Relaxed structures: Pnma Co2Si(101) on C2/m MgMoO4(110)

3 cells of Co2Si(101) on 2 of MgMoO4(110), with [10-1] along [1-12]; the film is strained by +2.6% and −1.2% in the plane and −0.4% along its normal. The learned potential PET-MAD placed the film on the substrate, for up to three pairs of terminations. DFT then relaxed up to 6 Å on each side of the interface, with the rest of the substrate held and the rest of the film rigid, and the same atoms of each slab alone.

The strained slab of Pnma Co2Si(101) alone (72 Co and 36 Si atoms), relaxed in r2SCAN+rVV10:
108
Lattice="-5.3281 6.8432 0 -8.4453 -6.8432 0 0 0 24" pbc="T T F"
Co -6.794 -4.835 6.783
Co -3.979 -2.554 6.783
Co -1.164 -0.273 6.783
Si -11.056 -2.291 6.932
Si -8.241 -0.01 6.932
Si -5.426 2.271 6.932
Co -9.056 -4.896 7.146
Co -6.241 -2.615 7.146
Co -8.824 -2.19 7.115
Co -3.426 -0.334 7.146
Co -6.009 0.091 7.115
Co -3.194 2.373 7.115
Co -10.459 -0.127 7.358
Co -7.644 2.154 7.358
Co -4.829 4.435 7.358
Si -12.805 -0.055 7.458
Si -9.99 2.226 7.458
Si -7.175 4.508 7.458
Si -7.712 -3.665 8.496
Si -4.897 -1.384 8.496
Si -2.082 0.897 8.496
Co -10.128 -3.481 8.791
Co -7.313 -1.2 8.791
Co -4.498 1.081 8.791
Co -11.824 -1.332 9.124
Co -9.009 0.949 9.124
Co -11.548 1.28 9.053
Co -6.194 3.23 9.124
Co -8.732 3.561 9.053
Co -5.917 5.842 9.053
Si -9.564 -1.273 9.254
Si -6.749 1.008 9.254
Si -3.933 3.289 9.254
Co -8.679 -5.362 9.642
Co -5.864 -3.08 9.642
Co -3.049 -0.799 9.642
Co -8.345 -2.838 10.49
Co -5.53 -0.557 10.49
Co -2.715 1.724 10.49
Si -12.783 -0.092 10.783
Si -9.967 2.19 10.783
Si -7.152 4.471 10.783
Co -10.803 -2.642 10.976
Co -7.988 -0.361 10.976
Co -10.53 -0.02 10.954
Co -5.173 1.921 10.976
Co -7.715 2.261 10.954
Co -4.9 4.542 10.954
Co -6.859 -4.765 11.302
Co -4.044 -2.484 11.302
Co -1.228 -0.203 11.302
Si -9.334 -4.51 11.637
Si -6.519 -2.229 11.637
Si -3.704 0.053 11.637
Si -9.39 -1.506 12.363
Si -6.575 0.775 12.363
Si -3.76 3.056 12.363
Co -11.869 -1.246 12.702
Co -9.054 1.035 12.702
Co -6.239 3.316 12.702
Co -7.935 -3.359 13.002
Co -5.12 -1.078 13.002
Co -2.304 1.204 13.002
Co -8.201 -5.981 13.051
Co -5.386 -3.7 13.051
Co -2.571 -1.419 13.051
Si -11.28 0.938 13.192
Si -8.465 3.219 13.192
Si -5.65 5.5 13.192
Co -10.399 -3.154 13.502
Co -7.583 -0.873 13.502
Co -4.768 1.408 13.502
Co -10.058 -0.632 14.365
Co -7.243 1.649 14.365
Co -4.427 3.93 14.365
Si -9.178 -4.723 14.727
Si -6.363 -2.442 14.727
Si -3.548 -0.161 14.727
Co -6.923 -4.655 14.881
Co -4.108 -2.374 14.881
Co -12.509 -0.44 14.926
Co -1.293 -0.093 14.881
Co -9.694 1.841 14.926
Co -6.879 4.122 14.926
Co -8.608 -2.524 15.174
Co -5.793 -0.243 15.174
Co -2.978 2.038 15.174
Si -11.021 -2.331 15.507
Si -8.206 -0.05 15.507
Si -5.391 2.231 15.507
Si -11.225 0.861 16.46
Si -8.41 3.142 16.46
Si -5.595 5.423 16.46
Co -8.255 -5.896 16.649
Co -5.44 -3.615 16.649
Co -2.625 -1.334 16.649
Co -9.664 -1.114 16.844
Co -6.849 1.167 16.844
Co -4.034 3.448 16.844
Co -9.91 -3.81 16.886
Co -7.095 -1.529 16.886
Co -4.28 0.752 16.886
Si -7.687 -3.695 16.976
Si -4.872 -1.414 16.976
Si -2.057 0.867 16.976
Co -11.965 -1.127 17.21
Co -9.15 1.154 17.21
Co -6.335 3.435 17.21

The interface (72 Co, 24 Mg, 24 Mo, 96 O and 36 Si atoms), relaxed in r2SCAN+rVV10:
252
Lattice="-5.3281 6.8432 0 -8.4453 -6.8432 0 0 0 44.8" pbc="T T F"
O -9.82 -2.013 7.017
O -2.933 -2.013 7.017
O -8.611 0.81 7.247
O -1.724 0.81 7.247
O -8.146 -4.3 7.272
O -6.587 2.544 7.272
O -5.311 -3.732 7.447
O -3.752 3.111 7.447
Mg -10.191 -3.96 7.476
O -7.028 -1.476 7.452
O -11.443 0.213 7.509
O -4.556 0.213 7.509
Mg -8.633 2.883 7.476
O -5.47 5.367 7.452
Mg -8.127 -6.355 7.644
Mg -6.568 0.488 7.644
Mo -9.841 -0.436 7.797
Mo -2.954 -0.436 7.797
Mo -6.889 -3.164 7.948
Mo -5.33 3.679 7.948
O -10.33 -3.776 9.447
O -8.772 3.067 9.447
O -9.546 -0.686 9.506
O -2.66 -0.686 9.506
O -7.826 -6.191 9.602
O -6.268 0.652 9.602
O -7.094 -3.213 9.681
O -5.536 3.63 9.681
Mo -10.571 -3.848 11.165
Mo -9.012 2.995 11.165
Mo -12.897 0.252 11.273
Mo -6.01 0.252 11.273
Mg -9.308 -0.646 11.541
Mg -2.421 -0.646 11.541
O -11.334 -0.465 11.517
O -4.447 -0.465 11.517
O -5.261 -3.311 11.627
O -7.249 -1.001 11.633
O -8.863 1.319 11.649
O -1.976 1.319 11.649
O -3.703 3.532 11.627
O -5.69 5.842 11.633
Mg -7.243 -3.056 11.714
Mg -5.685 3.787 11.714
O -9.346 -2.737 11.969
O -7.788 4.106 11.969
O -7.553 -5.031 12.171
O -5.995 1.812 12.171
O -9.128 -0.581 13.646
O -2.241 -0.581 13.646
O -7.334 -2.874 13.847
O -5.776 3.969 13.847
Mg -9.437 -2.556 14.102
Mg -7.879 4.287 14.102
O -9.428 -4.604 14.211
O -13.152 -0.083 14.245
O -6.265 -0.084 14.245
O -7.87 2.239 14.211
Mg -7.366 -4.961 14.254
O -11.429 -2.329 14.308
O -4.542 -2.329 14.308
O -10.666 1.673 14.333
O -3.779 1.673 14.333
Mg -5.808 1.882 14.254
Mo -9.094 0.965 14.576
Mo -2.208 0.965 14.576
Mo -6.138 -1.776 14.717
Mo -4.579 5.067 14.717
O -9.474 -2.321 16.103
O -7.916 4.522 16.103
O -8.836 0.556 16.249
O -1.949 0.556 16.249
O -7.118 -4.765 16.27
O -5.559 2.078 16.27
O -6.48 -1.888 16.416
O -4.921 4.955 16.416
Mo -9.816 -2.433 17.802
Mo -8.258 4.41 17.802
Mo -6.86 -5.174 17.943
Mo -5.301 1.669 17.943
O -11.412 -1.88 18.211
O -4.525 -1.88 18.211
O -10.616 0.961 18.186
O -3.729 0.961 18.186
O -8.084 -6.448 18.308
O -9.689 -4.125 18.274
O -6.525 0.395 18.308
Mg -8.588 0.752 18.265
Mg -1.701 0.752 18.265
O -8.13 2.718 18.274
Mg -6.516 -1.653 18.417
Mg -4.958 5.19 18.417
O -8.62 -1.335 18.672
O -1.733 -1.335 18.672
O -6.826 -3.628 18.873
O -5.268 3.215 18.873
O -8.401 0.822 20.349
O -1.514 0.822 20.349
O -6.607 -1.471 20.55
O -5.049 5.372 20.55
O -7.063 -5.543 20.831
Mg -8.704 -1.157 20.793
O -3.796 -0.934 20.82
O -8.739 -3.214 20.918
Mg -1.813 -1.152 20.89
O -10.699 -0.956 20.867
O -5.529 1.274 20.933
Mg -5.102 3.256 20.927
O -7.207 3.634 20.875
Mg -6.668 -3.577 21.014
Mo -9.911 -4.518 21.334
Mo -12.251 -0.368 21.346
Mo -8.361 2.334 21.327
O -9.968 3.026 21.3
O -3.07 3.013 21.277
Mo -5.344 -0.411 21.375
O -8.857 -0.766 22.763
O -9.45 -5.064 22.915
O -7.885 1.861 22.929
O -5.254 3.483 22.893
O -2.118 -0.839 22.962
O -6.764 -3.475 23.086
O -5.46 -0.584 23.11
O -12.452 -0.398 23.076
Mo -9.196 -1.113 24.439
O -3.155 2.344 24.434
Mo -4.695 3.143 24.51
O -9.309 -2.844 24.587
O -9.914 2.388 24.57
Mo -6.198 -3.816 24.711
Mo -2.196 -1.158 24.688
O -7.138 3.95 24.776
Mg -9.62 -4.77 24.888
Mg -7.938 2.113 24.916
Mg -5.676 -0.384 25.063
Mg -12.65 -0.162 25.05
O -10.653 -0.341 25.168
O -7.765 -0.064 25.254
O -5.7 1.636 25.253
O -4.384 4.737 25.288
O -7.435 -5.025 25.412
O -0.948 0.045 25.378
O -3.742 -0.68 25.5
O -6.115 -2.241 25.59
Si -7.953 -0.401 27.005
Si -5.25 1.743 26.976
Co -10.436 -0.405 27.1
Co -4.692 4.191 27.083
Si -10.65 -2.988 27.158
Co -6.811 -5.089 27.347
Co -1.052 -0.49 27.328
Co -3.799 -0.144 27.443
Co -6.474 -2.277 27.487
Co -7.627 1.933 27.515
Co -9.316 -4.688 27.583
Co -3.881 -2.85 27.582
Si -9.894 1.827 27.64
Si -6.968 4.166 27.671
Si -12.637 -0.419 27.872
Co -8.924 -2.087 28.093
Co -3.427 2.335 28.109
Co -6.188 0.145 28.17
Si -7.708 -3.778 29.013
Co -11.424 -1.976 28.978
Co -8.678 0.335 29.014
Si -2.096 0.735 28.972
Co -5.807 2.639 28.978
Si -4.896 -1.521 29.095
Co -8.327 -5.951 29.423
Co -5.5 -3.718 29.367
Co -2.652 -1.414 29.365
Co -11.108 0.544 29.36
Co -5.463 5.1 29.358
Co -8.308 2.85 29.473
Co -9.958 -3.877 29.729
Co -7.126 -1.622 29.74
Co -4.296 0.65 29.723
Si -9.62 -1.353 30.118
Si -6.844 0.988 30.14
Si -3.989 3.224 30.113
Si -12.501 -0.606 30.778
Si -9.704 1.676 30.798
Si -6.865 3.972 30.791
Co -6.826 -4.917 31.097
Co -4.027 -2.619 31.107
Co -1.204 -0.363 31.093
Co -8.498 -2.826 31.476
Co -11.039 -2.471 31.476
Co -5.681 -0.524 31.465
Co -8.227 -0.197 31.476
Co -2.853 1.754 31.472
Co -5.399 2.093 31.466
Si -9.051 -5.033 31.637
Si -6.243 -2.744 31.629
Si -3.422 -0.457 31.628
Co -10.691 0.015 31.959
Co -7.87 2.301 31.972
Co -5.052 4.584 31.956
Co -13.142 0.223 32.824
Co -10.327 2.504 32.824
Co -7.512 4.785 32.824
Si -9.457 -1.566 33.154
Si -6.642 0.715 33.154
Si -3.827 2.996 33.154
Co -7.473 -4.124 33.327
Co -10.023 -3.771 33.324
Co -4.658 -1.843 33.327
Co -7.208 -1.49 33.324
Co -1.843 0.438 33.327
Co -4.393 0.791 33.324
Co -11.68 -1.672 33.67
Co -8.865 0.609 33.67
Co -6.05 2.89 33.67
Si -11.345 0.872 33.985
Si -8.53 3.153 33.985
Si -5.715 5.434 33.985
Si -8.878 -5.268 34.673
Si -6.063 -2.987 34.673
Si -3.248 -0.706 34.673
Co -8.55 -2.717 35.051
Co -5.735 -0.436 35.051
Co -2.92 1.845 35.051
Co -10.224 -0.585 35.41
Co -12.746 -0.279 35.384
Co -7.409 1.696 35.41
Co -9.931 2.002 35.384
Co -4.594 3.977 35.41
Co -7.116 4.283 35.384
Si -10.78 -2.813 35.607
Si -7.965 -0.532 35.607
Si -5.15 1.75 35.607
Co -7.057 -4.652 35.832
Co -4.242 -2.371 35.832
Co -1.427 -0.09 35.832
Co -9.528 -4.422 36.67
Co -6.713 -2.141 36.67
Co -3.898 0.14 36.67
Si -11.175 0.655 37.135
Si -8.36 2.937 37.135
Si -5.545 5.218 37.135
Co -9.185 -1.942 37.168
Co -11.752 -1.527 37.203
Co -6.37 0.339 37.168
Co -8.937 0.754 37.203
Co -3.555 2.62 37.168
Co -6.122 3.035 37.203
Co -8.136 -6.216 37.501
Co -5.321 -3.935 37.501
Co -2.506 -1.654 37.501
Si -7.752 -3.742 37.786
Si -4.937 -1.461 37.786
Si -2.122 0.82 37.786

The strained slab of Pnma Co2Si(101) alone (72 Co and 36 Si atoms), relaxed in r2SCAN+rVV10:
108
Lattice="-5.3281 6.8432 0 -8.4453 -6.8432 0 0 0 24" pbc="T T F"
Si -10.796 -2.799 6.593
Si -7.981 -0.518 6.594
Si -5.166 1.764 6.593
Co -10.422 -0.329 6.877
Co -7.606 1.952 6.877
Co -4.791 4.234 6.877
Co -6.819 -5.014 7.183
Co -9.352 -4.605 7.204
Co -4.003 -2.735 7.182
Co -6.537 -2.325 7.204
Co -1.189 -0.453 7.182
Si -12.714 -0.356 7.205
Co -3.721 -0.042 7.204
Si -9.899 1.924 7.205
Si -7.083 4.205 7.205
Co -9.024 -2.116 7.718
Co -6.208 0.165 7.718
Co -3.393 2.446 7.719
Co -11.495 -1.903 8.57
Co -8.68 0.378 8.57
Co -5.864 2.659 8.57
Si -7.768 -3.735 8.762
Si -4.952 -1.454 8.76
Si -2.137 0.827 8.762
Co -8.334 -5.955 8.996
Co -5.519 -3.674 8.996
Co -2.704 -1.393 8.996
Co -11.128 0.563 8.999
Co -8.313 2.844 8.999
Co -5.498 5.125 8.999
Co -10.001 -3.832 9.342
Co -7.185 -1.551 9.342
Co -4.371 0.73 9.342
Si -9.668 -1.293 9.714
Si -6.853 0.988 9.714
Si -4.038 3.27 9.714
Si -12.529 -0.583 10.392
Si -9.713 1.698 10.392
Si -6.898 3.979 10.392
Co -6.856 -4.899 10.71
Co -4.042 -2.618 10.709
Co -1.226 -0.337 10.71
Co -8.523 -2.785 11.072
Co -11.072 -2.436 11.072
Co -5.708 -0.504 11.073
Co -8.257 -0.155 11.072
Co -2.892 1.777 11.072
Co -5.442 2.126 11.072
Si -9.084 -5 11.236
Si -6.268 -2.718 11.236
Si -3.453 -0.438 11.236
Co -10.716 0.046 11.573
Co -7.901 2.327 11.573
Co -5.086 4.608 11.573
Co -13.174 0.254 12.429
Co -10.358 2.535 12.429
Co -7.543 4.816 12.429
Si -9.489 -1.536 12.758
Si -6.674 0.745 12.758
Si -3.859 3.026 12.758
Co -7.504 -4.093 12.932
Co -10.055 -3.741 12.929
Co -4.689 -1.812 12.932
Co -7.24 -1.46 12.929
Co -1.874 0.469 12.932
Co -4.425 0.821 12.929
Co -11.712 -1.641 13.274
Co -8.896 0.64 13.274
Co -6.081 2.921 13.274
Si -11.376 0.902 13.59
Si -8.561 3.183 13.59
Si -5.746 5.464 13.59
Si -8.909 -5.237 14.278
Si -6.094 -2.956 14.278
Si -3.279 -0.675 14.278
Co -8.582 -2.686 14.656
Co -5.767 -0.405 14.656
Co -2.951 1.876 14.656
Co -10.255 -0.554 15.014
Co -12.777 -0.249 14.989
Co -7.44 1.727 15.014
Co -9.962 2.033 14.989
Co -4.625 4.008 15.014
Co -7.147 4.314 14.989
Si -10.811 -2.782 15.212
Si -7.996 -0.501 15.212
Si -5.181 1.78 15.212
Co -7.089 -4.621 15.437
Co -4.274 -2.34 15.437
Co -1.458 -0.059 15.437
Co -9.559 -4.391 16.274
Co -6.744 -2.11 16.274
Co -3.929 0.171 16.274
Si -11.206 0.686 16.74
Si -8.391 2.967 16.74
Si -5.576 5.248 16.74
Co -9.216 -1.912 16.773
Co -11.783 -1.496 16.807
Co -6.401 0.369 16.773
Co -8.968 0.784 16.807
Co -3.586 2.65 16.773
Co -6.153 3.066 16.807
Co -8.167 -6.185 17.105
Co -5.352 -3.904 17.105
Co -2.537 -1.623 17.105
Si -7.783 -3.711 17.391
Si -4.968 -1.43 17.391
Si -2.153 0.851 17.391

The interface (72 Co, 24 Mg, 24 Mo, 96 O and 36 Si atoms), relaxed in r2SCAN+rVV10:
252
Lattice="-5.3281 6.8432 0 -8.4453 -6.8432 0 0 0 44.8" pbc="T T F"
O -9.82 -2.013 6.783
O -2.933 -2.013 6.783
O -8.146 -4.3 7.039
O -8.611 0.81 7.014
O -1.724 0.81 7.014
O -6.587 2.544 7.039
Mg -10.191 -3.96 7.243
O -5.311 -3.732 7.214
O -7.028 -1.476 7.219
Mg -8.633 2.883 7.243
O -3.752 3.111 7.214
O -5.47 5.367 7.219
O -11.443 0.213 7.276
O -4.556 0.213 7.276
Mg -8.127 -6.355 7.411
Mg -6.568 0.488 7.411
Mo -9.841 -0.436 7.564
Mo -2.954 -0.436 7.564
Mo -6.889 -3.164 7.715
Mo -5.33 3.679 7.715
O -10.33 -3.776 9.214
O -8.772 3.067 9.214
O -9.546 -0.686 9.272
O -2.66 -0.686 9.272
O -7.826 -6.191 9.369
O -7.094 -3.213 9.448
O -6.268 0.652 9.369
O -5.536 3.63 9.448
Mo -10.571 -3.848 10.931
Mo -9.012 2.995 10.931
Mo -12.897 0.252 11.039
Mo -6.01 0.252 11.039
Mg -9.308 -0.646 11.307
Mg -2.421 -0.646 11.307
O -11.334 -0.465 11.283
O -4.447 -0.465 11.283
O -5.261 -3.311 11.394
O -7.249 -1.001 11.4
O -8.863 1.319 11.415
O -1.976 1.319 11.415
O -3.703 3.532 11.394
O -5.69 5.842 11.4
Mg -7.243 -3.056 11.481
Mg -5.685 3.787 11.481
O -9.346 -2.737 11.736
O -7.788 4.106 11.736
O -7.553 -5.031 11.937
O -5.995 1.812 11.937
O -9.128 -0.581 13.412
O -2.241 -0.581 13.412
O -7.334 -2.874 13.614
O -5.776 3.969 13.614
Mg -9.437 -2.556 13.868
Mg -7.879 4.287 13.868
Mg -7.366 -4.961 14.021
O -9.428 -4.604 13.978
O -13.152 -0.083 14.012
O -6.265 -0.084 14.012
Mg -5.808 1.882 14.021
O -7.87 2.239 13.978
O -11.429 -2.329 14.075
O -4.542 -2.329 14.075
O -10.666 1.673 14.1
O -3.779 1.673 14.1
Mo -9.094 0.965 14.343
Mo -2.208 0.965 14.343
Mo -6.138 -1.776 14.483
Mo -4.579 5.067 14.483
O -9.474 -2.321 15.869
O -7.916 4.522 15.869
O -7.118 -4.765 16.037
O -8.836 0.556 16.016
O -1.949 0.556 16.016
O -5.559 2.078 16.037
O -6.48 -1.888 16.183
O -4.921 4.955 16.183
Mo -9.816 -2.433 17.569
Mo -8.258 4.41 17.569
Mo -6.86 -5.174 17.709
Mo -5.301 1.669 17.709
O -9.689 -4.125 18.041
O -11.412 -1.88 17.978
O -4.525 -1.88 17.978
Mg -8.588 0.752 18.032
Mg -1.701 0.752 18.032
O -10.616 0.961 17.953
O -3.729 0.961 17.953
O -8.13 2.718 18.041
O -8.084 -6.448 18.075
O -6.525 0.395 18.075
Mg -6.516 -1.653 18.184
Mg -4.958 5.19 18.184
O -8.62 -1.335 18.439
O -1.733 -1.335 18.439
O -6.826 -3.628 18.64
O -5.268 3.215 18.64
O -8.401 0.822 20.115
O -1.514 0.822 20.115
O -6.607 -1.471 20.317
O -5.049 5.372 20.317
O -6.997 -5.539 20.451
O -5.456 1.245 20.484
Mg -8.698 -1.165 20.552
Mg -1.794 -1.171 20.643
O -4.643 -3.728 20.712
O -8.708 -3.236 20.729
O -3.071 3.122 20.726
Mg -5.099 3.229 20.684
O -7.153 3.591 20.671
Mg -6.659 -3.572 20.758
O -10.683 -0.954 20.848
O -3.776 -0.97 20.923
Mo -9.984 -4.472 21.035
Mo -8.432 2.381 21.014
Mo -12.279 -0.319 21.104
Mo -5.391 -0.368 21.154
O -8.552 -0.888 22.512
O -9.828 -4.899 22.715
O -1.621 -1.169 22.667
O -8.272 2.016 22.713
O -4.907 2.866 22.673
O -6.41 -3.619 22.836
O -5.835 -0.29 22.829
O -12.658 -0.125 22.781
Mo -8.943 -1.139 24.18
Mo -2.131 -1.088 24.341
O -10.648 -0.824 24.406
O -3.675 -0.296 24.392
Mo -4.63 3.095 24.376
O -8.516 -2.832 24.504
Mo -6.21 -3.754 24.582
O -5.11 4.803 24.568
Mg -9.476 -4.621 24.692
Mg -8.008 2.083 24.656
Mg -12.617 -0.256 24.769
Mg -5.644 -0.207 24.809
O -2.932 2.903 24.768
O -10.056 2.113 24.944
O -7.751 4.058 24.977
O -7.807 0.004 25.079
O -5.765 1.797 25.088
O -7.46 -5.059 25.171
O -5.598 -2.149 25.238
O -1.115 0.256 25.17
Co -10.067 1.947 26.899
Co -7.393 4.229 26.88
Co -7.421 -4.562 27.026
Co -4.853 -2.132 26.99
Co -1.645 0.08 27.014
Si -10.679 -0.222 27.1
Si -5.153 4.411 27.112
Co -8.395 -0.192 27.219
Co -5.57 2.148 27.151
Si -7.883 2.065 27.323
Co -11.304 -2.417 27.409
Co -12.898 -0.317 27.389
Si -8.789 -2.722 27.649
Si -3.118 1.807 27.668
Si -5.966 -0.353 27.758
Si -3.18 -1.112 28.263
Si -8.858 -5.559 28.43
Si -5.944 -3.439 28.372
Co -11.554 1.035 28.818
Co -8.894 3.334 28.797
Co -6.118 5.472 28.813
Co -10.254 -3.789 29.084
Co -7.413 -1.539 29.055
Co -9.903 -1.179 29.093
Co -4.585 0.796 29.083
Co -7.094 1.074 29.142
Co -4.352 3.33 29.088
Si -9.362 1.054 29.215
Si -6.61 3.31 29.225
Si -12.193 -1.281 29.296
Co -7.772 -3.97 29.565
Co -4.977 -1.674 29.568
Co -2.186 0.543 29.555
Co -8.115 -6.506 30.38
Co -2.514 -1.917 30.437
Co -5.304 -4.216 30.466
Si -8.991 -2.423 30.799
Si -6.17 -0.154 30.839
Si -3.368 2.139 30.798
Co -8.44 -0.193 30.926
Co -5.639 2.09 30.942
Co -11.25 -2.488 30.954
Co -10.989 0.142 30.965
Co -8.18 2.439 30.954
Co -5.363 4.711 30.965
Co -9.58 -4.612 31.27
Co -6.772 -2.326 31.276
Co -3.95 -0.035 31.282
Si -7.122 -4.86 31.602
Si -4.306 -2.556 31.607
Si -1.474 -0.284 31.597
Si -12.396 -1.002 32.34
Si -9.581 1.279 32.34
Si -6.765 3.56 32.34
Co -9.923 -1.243 32.674
Co -7.108 1.038 32.674
Co -4.293 3.319 32.674
Co -8.512 -6.004 32.994
Co -5.697 -3.723 32.994
Co -8.248 -3.376 33.01
Co -2.882 -1.442 32.994
Co -5.433 -1.095 33.01
Co -2.618 1.186 33.01
Si -10.507 -3.435 33.145
Si -7.692 -1.154 33.145
Si -4.877 1.127 33.145
Co -11.374 0.629 33.53
Co -8.558 2.91 33.53
Co -5.743 5.191 33.53
Co -11.74 -1.852 34.356
Co -8.925 0.429 34.356
Co -6.11 2.71 34.356
Si -7.281 -4.624 34.718
Si -4.466 -2.343 34.718
Si -1.651 -0.062 34.718
Co -9.535 -4.696 34.846
Co -6.72 -2.415 34.846
Co -9.262 -2.078 34.828
Co -3.905 -0.134 34.846
Co -6.447 0.203 34.828
Co -3.632 2.484 34.828
Co -13.186 0.031 35.209
Co -10.371 2.312 35.209
Co -7.556 4.593 35.209
Si -10.731 -0.21 35.584
Si -7.916 2.071 35.584
Si -5.101 4.352 35.584
Si -10.725 -3.151 36.142
Si -7.91 -0.87 36.142
Si -5.095 1.411 36.142
Co -8.236 -3.418 36.616
Co -5.421 -1.137 36.616
Co -2.606 1.144 36.616
Co -12.122 -1.379 36.902
Co -9.307 0.902 36.902
Co -11.899 1.325 36.869
Co -6.492 3.183 36.902
Co -9.084 3.607 36.869
Co -6.269 5.888 36.869
Si -8.825 -5.593 37.025
Si -6.01 -3.312 37.025
Si -3.195 -1.03 37.025
Co -9.684 -1.551 37.299
Co -6.869 0.73 37.299
Co -4.054 3.011 37.299
Co -10.099 -3.977 38.053
Co -7.284 -1.696 38.053
Co -4.469 0.585 38.053

The strained slab of Pnma Co2Si(101) alone (72 Co and 36 Si atoms), relaxed in r2SCAN+rVV10:
108
Lattice="-5.3281 6.8432 0 -8.4453 -6.8432 0 0 0 25.6" pbc="T T F"
Si -10.683 -0.24 7.231
Si -7.868 2.041 7.231
Si -5.053 4.322 7.231
Co -7.366 -4.507 7.356
Co -4.55 -2.227 7.356
Co -12.912 -0.355 7.362
Co -1.735 0.054 7.356
Co -10.097 1.926 7.361
Co -7.282 4.208 7.362
Co -11.234 -2.45 7.608
Co -8.419 -0.169 7.608
Co -5.604 2.112 7.608
Si -8.752 -2.712 7.909
Si -5.936 -0.432 7.909
Si -3.121 1.849 7.909
Si -8.759 -5.662 8.644
Si -5.944 -3.381 8.644
Si -3.129 -1.099 8.644
Co -11.621 0.945 9.035
Co -8.806 3.226 9.035
Co -5.991 5.507 9.035
Co -10.202 -3.81 9.338
Co -7.387 -1.529 9.338
Co -9.904 -1.219 9.348
Co -4.572 0.752 9.338
Co -7.089 1.062 9.348
Co -4.274 3.343 9.348
Si -12.183 -1.261 9.464
Si -9.368 1.02 9.464
Si -6.553 3.301 9.464
Co -7.762 -3.989 9.848
Co -4.947 -1.708 9.848
Co -2.132 0.573 9.847
Co -8.091 -6.519 10.684
Co -5.276 -4.239 10.685
Co -2.461 -1.957 10.685
Si -8.972 -2.432 11.052
Si -6.156 -0.151 11.052
Si -3.341 2.13 11.052
Co -11.236 -2.486 11.186
Co -8.421 -0.205 11.186
Co -10.96 0.126 11.202
Co -5.606 2.076 11.186
Co -8.145 2.406 11.202
Co -5.33 4.688 11.202
Co -9.556 -4.619 11.54
Co -6.741 -2.338 11.54
Co -3.926 -0.057 11.539
Si -7.085 -4.868 11.857
Si -4.27 -2.587 11.857
Si -1.455 -0.306 11.857
Si -12.368 -1.018 12.591
Si -9.553 1.263 12.591
Si -6.738 3.544 12.591
Co -9.895 -1.259 12.925
Co -7.08 1.022 12.925
Co -4.265 3.303 12.925
Co -8.484 -6.02 13.245
Co -5.669 -3.739 13.245
Co -2.854 -1.458 13.245
Co -8.22 -3.392 13.261
Co -5.405 -1.111 13.261
Co -2.59 1.17 13.261
Si -10.479 -3.451 13.396
Si -7.664 -1.171 13.396
Si -4.849 1.111 13.396
Co -11.346 0.613 13.781
Co -8.531 2.894 13.781
Co -5.715 5.175 13.781
Co -11.712 -1.868 14.607
Co -8.897 0.413 14.607
Co -6.082 2.694 14.607
Si -7.253 -4.64 14.969
Si -4.438 -2.359 14.969
Si -1.623 -0.078 14.969
Co -9.507 -4.712 15.097
Co -6.692 -2.431 15.097
Co -9.234 -2.094 15.079
Co -3.877 -0.15 15.097
Co -6.419 0.187 15.079
Co -3.604 2.468 15.079
Co -13.158 0.015 15.46
Co -10.343 2.296 15.46
Co -7.528 4.577 15.46
Si -10.703 -0.227 15.835
Si -7.888 2.054 15.835
Si -5.073 4.335 15.835
Si -10.698 -3.167 16.393
Si -7.883 -0.886 16.393
Si -5.067 1.395 16.393
Co -8.208 -3.434 16.867
Co -5.393 -1.153 16.867
Co -2.578 1.128 16.867
Co -11.871 1.309 17.12
Co -9.056 3.59 17.12
Co -6.241 5.871 17.12
Co -12.094 -1.395 17.153
Co -9.279 0.886 17.153
Co -6.464 3.167 17.153
Si -8.797 -5.609 17.276
Si -5.982 -3.328 17.276
Si -3.167 -1.047 17.276
Co -9.656 -1.567 17.549
Co -6.841 0.714 17.549
Co -4.026 2.995 17.549
Co -10.071 -3.994 18.304
Co -7.256 -1.713 18.304
Co -4.441 0.568 18.304
